Relaxed structures: CuZn(110) on Ta-ended TaN(10−12) (tungsten carbide structure)

The metal film is strained to fit the substrate, and the learned potential PET-MAD placed it. DFT then relaxed the substrate's upper half and the film's two nearest planes, with the rest of the film rigid.

The substrate's slab alone (28 N and 28 Ta atoms), relaxed in r2SCAN+rVV10:
56
Lattice="-5.2145 2.6183 0 -5.2588 -10.4732 0 0 0 27.6648" pbc="T T F"
N -5.092 -8.918 5.5
N -3.777 -6.3 5.5
N -2.462 -3.681 5.5
N -1.148 -1.063 5.5
Ta -5.295 -7.176 6.269
Ta -3.981 -4.558 6.269
Ta -2.666 -1.94 6.269
Ta -1.351 0.678 6.269
N -7.166 -6.237 6.782
N -5.852 -3.619 6.782
N -4.537 -1 6.782
N -3.222 1.618 6.782
Ta -9.085 -6.913 7.394
Ta -7.77 -4.294 7.394
Ta -6.456 -1.676 7.394
Ta -5.141 0.942 7.394
N -5.872 -8.526 8.01
N -4.557 -5.907 8.01
N -3.243 -3.289 8.01
N -1.928 -0.671 8.01
Ta -6.497 -6.573 8.775
Ta -5.182 -3.955 8.775
Ta -3.867 -1.337 8.775
Ta -2.553 1.282 8.775
N -8.435 -5.6 9.154
N -7.12 -2.982 9.154
N -5.805 -0.364 9.154
N -4.491 2.255 9.154
Ta -5.164 -8.881 9.999
Ta -3.85 -6.263 9.999
Ta -2.535 -3.645 9.999
Ta -1.22 -1.027 9.999
N -7.108 -7.905 10.458
N -5.793 -5.287 10.458
N -4.478 -2.669 10.458
N -3.164 -0.051 10.458
Ta -7.742 -5.948 11.258
Ta -6.427 -3.33 11.258
Ta -5.112 -0.711 11.258
Ta -3.798 1.907 11.258
N -4.473 -7.59 11.678
N -3.159 -4.971 11.678
N -1.844 -2.353 11.678
N -0.529 0.265 11.678
Ta -6.433 -8.244 12.566
Ta -5.119 -5.626 12.566
Ta -3.804 -3.008 12.566
Ta -2.489 -0.389 12.566
N -8.401 -7.256 12.856
N -7.086 -4.638 12.856
N -5.772 -2.019 12.856
N -4.457 0.599 12.856
Ta -9.053 -5.292 13.656
Ta -7.739 -2.673 13.656
Ta -6.424 -0.055 13.656
Ta -5.109 2.563 13.656

The strained film alone (24 Cu and 24 Zn atoms), relaxed in r2SCAN+rVV10:
48
Lattice="-5.2145 2.6183 0 -5.2588 -10.4732 0 0 0 27.6648" pbc="T T F"
Zn -6.054 -5.818 15.705
Zn -8.661 -4.508 15.705
Zn -4.301 -2.327 15.705
Zn -6.908 -1.017 15.705
Zn -2.548 1.164 15.705
Zn -5.155 2.474 15.705
Cu -5.626 -8.219 15.994
Cu -8.233 -6.91 15.994
Cu -3.873 -4.728 15.994
Cu -6.481 -3.419 15.994
Cu -2.12 -1.237 15.994
Cu -4.728 0.072 15.994
Cu -4.753 -6.478 17.934
Cu -7.36 -5.169 17.934
Cu -3 -2.987 17.934
Cu -5.607 -1.678 17.934
Cu -1.247 0.504 17.934
Cu -3.854 1.813 17.934
Zn -6.933 -7.568 18.021
Zn -9.54 -6.259 18.021
Zn -5.18 -4.077 18.021
Zn -7.787 -2.768 18.021
Zn -3.427 -0.586 18.021
Zn -6.034 0.723 18.021
Cu -5.627 -8.22 20.058
Cu -8.234 -6.911 20.058
Zn -6.054 -5.82 20.058
Cu -3.874 -4.729 20.058
Zn -8.662 -4.511 20.058
Cu -6.481 -3.42 20.058
Zn -4.301 -2.329 20.058
Cu -2.121 -1.238 20.058
Zn -6.909 -1.02 20.058
Cu -4.729 0.071 20.058
Zn -2.548 1.162 20.058
Zn -5.156 2.471 20.058
Zn -6.931 -7.566 22.113
Cu -4.751 -6.475 22.113
Zn -9.538 -6.257 22.113
Cu -7.358 -5.166 22.113
Zn -5.178 -4.075 22.113
Cu -2.998 -2.984 22.113
Zn -7.785 -2.766 22.113
Cu -5.605 -1.675 22.113
Zn -3.425 -0.584 22.113
Cu -1.245 0.507 22.113
Zn -6.032 0.725 22.113
Cu -3.852 1.816 22.113
